Relaxed structures: Ba2TlNbO6

One point defect at a time was put into Ba2TlNbO6: O vacancy; Tl-on-Ba antisite; H interstitial. The perfect cell has 30 atoms. Its lattice was held, and the atoms relaxed.

Ba2TlNbO6 (R-3), relaxed in r2SCAN:
{"group": "R-3", "cell": {"a": 5.97, "c": 14.539}, "sites": [["Ba", "6c", 0, 0, 0.2501], ["Nb", "3b", 0, 0, 0.5], ["O", "18f", 0.0212, 0.5454, 0.2453], ["Tl", "3a", 0, 0, 0]]}

Ba2TlNbO6 (R-3), relaxed in r2SCAN+D3(BJ):
{"group": "R-3", "cell": {"a": 5.954, "c": 14.492}, "sites": [["Ba", "6c", 0, 0, 0.2501], ["Nb", "3b", 0, 0, 0.5], ["O", "18f", 0.021, 0.5454, 0.2454], ["Tl", "3a", 0, 0, 0]]}

A neutral O vacancy in Ba2TlNbO6 (R-3), 30-atom cell, relaxed in r2SCAN:
29
Lattice="-2.9852 -5.1705 0 2.9852 -5.1705 0 0 0 14.5392" pbc="T T T"
Ba 0.051 -3.412 1.098
O 1.316 -5.95 1.281
O 0.141 -8.546 1.39
O -1.522 -6.235 1.361
Nb 0.023 -6.869 2.373
Ba 2.973 -5.165 3.489
O 1.477 -7.521 3.602
O -0.165 -5.267 3.585
O -1.291 -7.816 3.69
Tl -0.019 -3.44 4.82
Ba -0.048 -6.904 5.875
O -1.819 -4.405 6.009
O 1.216 -4.599 6.308
O -0.357 -1.782 6.314
Nb 2.934 -5.176 7.171
O -0.394 -9.036 8.5
O -1.991 -6.101 8.459
Ba 0.078 -3.386 8.567
Tl 0.297 -6.731 9.385
Ba -2.795 -5.067 10.948
O -1.507 -7.59 11.003
O -1.352 -2.781 10.994
O 0.302 -4.996 11.062
Nb 0.168 -3.349 12.064
Ba 0.131 -6.812 13.161
O -1.168 -4.329 13.346
O 1.602 -3.97 13.343
O -0.105 -1.734 13.264
Tl -2.887 -5.108 14.48

A neutral O vacancy in Ba2TlNbO6 (R-3), 30-atom cell, relaxed in PBEsol:
29
Lattice="-2.974 -5.1512 0 2.974 -5.1512 0 0 0 14.4201" pbc="T T T"
Ba 0.05 -3.403 1.078
O -1.538 -6.263 1.344
O 1.287 -5.876 1.269
O 0.218 -8.517 1.385
Nb 0.025 -6.841 2.352
Ba 2.968 -5.141 3.441
O 1.496 -7.426 3.587
O -0.225 -5.252 3.56
O -1.249 -7.838 3.663
Tl -0.023 -3.427 4.785
Ba -0.044 -6.877 5.82
O -1.863 -4.389 5.925
O 1.165 -4.603 6.292
O -0.395 -1.796 6.302
Nb 2.902 -5.162 7.117
O -1.973 -6.073 8.396
O -0.404 -9.003 8.45
Ba 0.091 -3.361 8.505
Tl 0.298 -6.707 9.294
Ba -2.778 -5.052 10.842
O -1.507 -7.513 10.917
O -1.349 -2.823 10.878
O 0.398 -4.98 10.977
Nb 0.176 -3.336 11.963
Ba 0.133 -6.782 13.033
O -0.167 -1.73 13.149
O -1.125 -4.36 13.224
O 1.615 -3.882 13.262
Tl -2.874 -5.089 14.352

A neutral O vacancy in Ba2TlNbO6 (R-3), 30-atom cell, relaxed in r2SCAN+D3(BJ):
29
Lattice="-2.9768 -5.156 0 2.9768 -5.156 0 0 0 14.4924" pbc="T T T"
Ba 0.047 -3.405 1.099
O 1.313 -5.934 1.271
O 0.14 -8.526 1.385
O -1.52 -6.22 1.355
Nb 0.022 -6.851 2.366
Ba 2.962 -5.152 3.483
O 1.476 -7.501 3.59
O -0.162 -5.249 3.573
O -1.287 -7.795 3.68
Tl -0.019 -3.431 4.809
Ba -0.053 -6.887 5.866
O -1.815 -4.393 5.986
O 1.211 -4.586 6.292
O -0.356 -1.779 6.298
Nb 2.927 -5.162 7.154
O -1.972 -6.082 8.434
O -0.385 -9.001 8.477
Ba 0.076 -3.379 8.543
Tl 0.311 -6.705 9.345
Ba -2.784 -5.052 10.914
O -1.5 -7.572 10.959
O 0.288 -4.986 11.018
O -1.354 -2.765 10.955
Nb 0.167 -3.339 12.022
Ba 0.129 -6.793 13.119
O -0.103 -1.729 13.22
O -1.168 -4.316 13.301
O 1.596 -3.964 13.296
Tl -2.881 -5.095 14.435

A neutral Tl-on-Ba antisite in Ba2TlNbO6 (R-3), 30-atom cell, spin-polarized, relaxed in r2SCAN:
30
Lattice="-2.9852 -5.1705 0 2.9852 -5.1705 0 0 0 14.5392" pbc="T T T"
Tl 0 0 0.035
O 0.304 -8.463 1.249
O -1.51 -6.373 1.249
O 1.207 -5.847 1.249
Ba 0 -3.447 1.197
Nb 0 -6.894 2.357
O -1.124 -8.12 3.573
O 1.623 -7.254 3.573
O -0.5 -5.308 3.573
Tl 0 0 3.774
Tl 0 -3.447 4.798
Ba 0 -6.894 6.025
O 1.452 -4.555 6.142
O -1.685 -4.15 6.142
O 0.233 -1.636 6.142
Nb 0 0 7.251
O -0.218 -8.735 8.415
O 1.703 -6.163 8.415
O -1.485 -5.785 8.415
Ba 0 -3.447 8.462
Tl 0 -6.894 9.677
Ba 0 0 10.895
O 0.204 -5.064 10.988
O -1.503 -2.815 10.988
O 1.298 -2.461 10.988
Nb 0 -3.447 12.123
Ba 0 -6.894 13.287
O -1.292 -4.438 13.279
O 1.505 -4.071 13.279
O -0.212 -1.832 13.279

A neutral Tl-on-Ba antisite in Ba2TlNbO6 (R-3), 30-atom cell, spin-polarized, relaxed in PBEsol:
30
Lattice="-2.974 -5.1512 0 2.974 -5.1512 0 0 0 14.4201" pbc="T T T"
Tl 0 0 0.038
O 0.339 -8.426 1.232
O -1.519 -6.383 1.232
O 1.179 -5.796 1.232
Ba 0 -3.434 1.173
Nb 0 -6.868 2.338
O -1.099 -8.106 3.55
O 1.621 -7.201 3.55
O -0.523 -5.298 3.55
Tl 0 0 3.756
Tl 0 -3.434 4.749
Ba 0 -6.868 5.972
O 1.426 -4.574 6.092
O -1.7 -4.099 6.092
O 0.274 -1.629 6.092
Nb 0 0 7.192
O -0.266 -8.707 8.351
O 1.726 -6.179 8.351
O -1.46 -5.718 8.351
Ba 0 -3.434 8.387
Tl 0 -6.868 9.598
Ba 0 0 10.804
O 0.256 -5.042 10.896
O -1.521 -2.852 10.896
O 1.265 -2.408 10.896
Nb 0 -3.434 12.023
Ba 0 -6.868 13.177
O -1.258 -4.462 13.174
O 1.519 -4.01 13.174
O -0.261 -1.83 13.174

A neutral Tl-on-Ba antisite in Ba2TlNbO6 (R-3), 30-atom cell, spin-polarized, relaxed in r2SCAN+D3(BJ):
30
Lattice="-2.9768 -5.156 0 2.9768 -5.156 0 0 0 14.4924" pbc="T T T"
Tl 0 0 0.038
O 0.305 -8.441 1.245
O -1.509 -6.356 1.245
O 1.204 -5.828 1.245
Ba 0 -3.437 1.194
Nb 0 -6.875 2.354
O -1.119 -8.101 3.563
O 1.621 -7.231 3.563
O -0.502 -5.292 3.563
Tl 0 0 3.759
Tl 0 -3.437 4.781
Ba 0 -6.875 6.009
O 1.446 -4.542 6.119
O -1.68 -4.137 6.119
O 0.234 -1.633 6.119
Nb 0 0 7.226
O -0.217 -8.708 8.387
O 1.696 -6.146 8.387
O -1.479 -5.77 8.387
Ba 0 -3.437 8.435
Tl 0 -6.875 9.647
Ba 0 0 10.862
O 0.203 -5.051 10.951
O -1.499 -2.806 10.951
O 1.296 -2.454 10.951
Nb 0 -3.437 12.085
Ba 0 -6.875 13.246
O -1.29 -4.427 13.237
O 1.502 -4.06 13.237
O -0.212 -1.825 13.237

A neutral H interstitial in Ba2TlNbO6 (R-3), 30-atom cell, relaxed in r2SCAN:
31
Lattice="-2.9852 -5.1705 0 2.9852 -5.1705 0 0 0 14.5392" pbc="T T T"
Tl -2.966 -5.16 0.031
O 1.258 -5.942 1.181
Ba 0.028 -3.448 1.184
O 0.15 -8.538 1.349
O -1.536 -6.282 1.424
Nb 0.067 -6.876 2.408
O -0.011 -5.245 3.528
O -1.336 -2.345 3.454
Ba -2.937 -5.189 3.553
O -1.104 -7.832 3.732
Tl 0.127 -3.414 4.766
O -1.698 -4.352 5.788
Ba 0.084 -7.04 5.996
O -0.051 -1.775 6.245
O 1.405 -4.6 6.251
H -1.112 -4.727 6.476
Nb 2.878 -5.278 7.361
O -1.236 -5.689 7.918
O 0.076 -8.727 8.207
Ba -0.003 -3.447 8.65
O 1.998 -6.095 8.771
Tl -0.072 -6.891 9.696
O 1.113 -2.406 10.98
Ba 2.944 -5.148 11.104
O 0.201 -5.013 11.064
O -1.615 -2.898 11.179
Nb -0.03 -3.435 12.178
Ba 0.003 -6.884 13.337
O 1.563 -4.026 13.273
O -0.184 -1.811 13.343
O -1.215 -4.452 13.442

A neutral H interstitial in Ba2TlNbO6 (R-3), 30-atom cell, relaxed in PBEsol:
31
Lattice="-2.974 -5.1512 0 2.974 -5.1512 0 0 0 14.4201" pbc="T T T"
Tl -2.954 -5.149 0.028
O 1.213 -5.853 1.18
Ba 0.021 -3.442 1.164
O 0.213 -8.493 1.301
O -1.557 -6.304 1.432
Nb 0.072 -6.859 2.389
O -1.289 -2.315 3.396
O -0.065 -5.273 3.549
Ba -2.907 -5.182 3.525
O -1.046 -7.888 3.704
Tl 0.13 -3.409 4.726
O -1.721 -4.299 5.744
Ba 0.093 -7.013 5.942
O 1.365 -4.581 6.243
O -0.05 -1.744 6.171
H -1.132 -4.724 6.437
Nb 2.862 -5.253 7.304
O -1.203 -5.647 7.814
O 0.073 -8.697 8.175
Ba -0.008 -3.43 8.575
O 2.025 -6.109 8.718
Tl -0.08 -6.849 9.613
O 0.25 -4.939 10.902
O 1.093 -2.315 10.923
Ba 2.924 -5.109 11.011
O -1.632 -2.891 11.095
Nb -0.032 -3.415 12.072
O 1.568 -3.992 13.149
Ba 0.006 -6.869 13.225
O -1.185 -4.503 13.301
O -0.248 -1.839 13.278

A neutral H interstitial in Ba2TlNbO6 (R-3), 30-atom cell, relaxed in r2SCAN+D3(BJ):
31
Lattice="-2.9768 -5.156 0 2.9768 -5.156 0 0 0 14.4924" pbc="T T T"
Tl -2.958 -5.146 0.031
O 1.253 -5.919 1.179
Ba 0.027 -3.439 1.18
O 0.154 -8.515 1.34
O -1.536 -6.266 1.418
Nb 0.066 -6.858 2.4
O -1.331 -2.34 3.443
Ba -2.93 -5.177 3.544
O -0.018 -5.235 3.524
O -1.101 -7.818 3.718
Tl 0.125 -3.406 4.752
O -1.698 -4.339 5.772
Ba 0.081 -7.02 5.977
O 1.393 -4.584 6.236
O -0.051 -1.769 6.222
H -1.109 -4.713 6.458
Nb 2.87 -5.263 7.338
O -1.229 -5.674 7.894
O 0.079 -8.7 8.185
Ba 0.001 -3.437 8.622
O 1.994 -6.082 8.747
Tl -0.072 -6.869 9.662
O 1.115 -2.391 10.948
O 0.206 -4.997 11.022
Ba 2.938 -5.13 11.066
O -1.61 -2.887 11.137
Nb -0.029 -3.424 12.138
O 1.56 -4.014 13.231
Ba 0.003 -6.864 13.29
O -0.189 -1.807 13.303
O -1.211 -4.444 13.395
